Relaxed structures from a DFT study of these cases:
- bulk tetragonal (P4mm) BaTiO3; stress-free
- bulk rock-salt TiN; stress-free
- a shorted capacitor of tetragonal (P4mm) BaTiO3 (001) between TiN(001) electrodes; 16 cation planes thick, ending in TiO2 below and BaO above, rock-salt TiN strained to fit the film, abrupt single-domain model

They can include metastable forms, forms that only their symmetry keeps from distorting, and reference structures, such as a clean host or a free molecule. Many lattices were held, and may come from another functional. Learned potentials proposed many of the starting structures, and made any amorphous part.

A periodic stack of film and electrode (8 Ba, 10 N, 24 O and 18 Ti atoms), relaxed in r2SCAN+rVV10 with its third lattice vector free:
60
Lattice="3.9652 0 0 0 3.9652 0 0 1.9826 43.9889" pbc="T T T"
O 0 1.983 1.905
O 1.983 3.965 1.901
Ti 1.983 1.983 2.029
O 1.983 1.983 3.884
Ba 0 3.965 3.993
O 0 1.983 5.954
O 1.983 3.965 5.953
Ti 1.983 1.983 6.078
O 1.983 1.983 7.93
Ba 0 3.965 8.033
O 0 1.983 9.995
O 1.983 3.965 9.995
Ti 1.983 1.983 10.118
O 1.983 1.983 11.97
Ba 0 3.965 12.07
O 0 1.983 14.03
O 1.983 3.965 14.03
Ti 1.983 1.983 14.149
O 1.983 1.983 16.005
Ba 0 3.965 16.102
O 0 1.983 18.064
O 1.983 3.965 18.064
Ti 1.983 1.983 18.178
O 1.983 1.983 20.039
Ba 0 3.965 20.131
O 0 1.983 22.103
O 1.983 3.965 22.103
Ti 1.983 1.983 22.209
O 1.983 1.983 24.077
Ba 0 3.965 24.153
O 0 1.983 26.169
O 1.983 3.965 26.17
Ti 1.983 1.983 26.268
O 1.983 1.983 28.115
Ba 0 3.965 28.121
N 0 1.983 30.857
N 1.983 3.965 30.908
Ti 1.983 1.983 31.07
Ti 0 3.965 31.231
Ti 1.983 3.965 33.119
N 1.983 1.983 33.208
N 0 3.965 33.239
Ti 0 1.983 33.281
N 0 1.983 35.378
Ti 0 3.965 35.351
N 1.983 3.965 35.387
Ti 1.983 1.983 35.473
Ti 0 1.983 37.521
N 1.983 1.983 37.572
N 0 3.965 37.552
Ti 1.983 3.965 37.706
N 0 1.983 39.627
Ti 1.983 1.983 39.767
Ti 0 3.965 39.832
N 1.983 3.965 39.823
O 1.983 1.983 41.819
O 0 3.965 41.847
Ti 1.983 3.965 41.967
O 1.983 3.965 43.842
Ba 0 1.983 43.943

A periodic stack of film and electrode (8 Ba, 10 N, 24 O and 18 Ti atoms), relaxed in r2SCAN+rVV10 with its third lattice vector free:
60
Lattice="3.9652 0 0 0 3.9652 0 0 1.9826 44.2273" pbc="T T T"
Ba 0 3.965 0.086
O 0 1.983 1.879
O 1.983 3.965 1.878
Ti 1.983 1.983 2.148
O 1.983 1.983 3.928
Ba 0 3.965 4.153
O 0 1.983 6.048
O 1.983 3.965 6.047
Ti 1.983 1.983 6.252
O 1.983 1.983 8.059
Ba 0 3.965 8.223
O 0 1.983 10.154
O 1.983 3.965 10.153
Ti 1.983 1.983 10.322
O 1.983 1.983 12.146
Ba 0 3.965 12.285
O 0 1.983 14.233
O 1.983 3.965 14.233
Ti 1.983 1.983 14.381
O 1.983 1.983 16.22
Ba 0 3.965 16.34
O 0 1.983 18.298
O 1.983 3.965 18.299
Ti 1.983 1.983 18.429
O 1.983 1.983 20.284
Ba 0 3.965 20.381
O 0 1.983 22.345
O 1.983 3.965 22.347
Ti 1.983 1.983 22.451
O 1.983 1.983 24.333
Ba 0 3.965 24.401
O 0 1.983 26.376
Ti 1.983 1.983 26.442
O 1.983 3.965 26.383
O 1.983 1.983 28.362
Ba 0 3.965 28.403
O 0 1.983 30.391
Ti 1.983 1.983 30.391
O 1.983 3.965 30.427
Ti 0 1.983 32.389
N 1.983 1.983 32.474
Ti 1.983 3.965 32.478
N 0 3.965 32.632
Ti 1.983 1.983 34.549
N 0 1.983 34.741
Ti 0 3.965 34.738
N 1.983 3.965 34.679
Ti 1.983 3.965 36.802
N 1.983 1.983 36.867
N 0 3.965 36.88
Ti 0 1.983 36.972
Ti 0 3.965 38.996
N 1.983 3.965 39.004
N 0 1.983 39.074
Ti 1.983 1.983 39.095
Ti 0 1.983 41.039
N 1.983 1.983 41.314
N 0 3.965 41.356
Ti 1.983 3.965 41.891
O 1.983 3.965 43.703
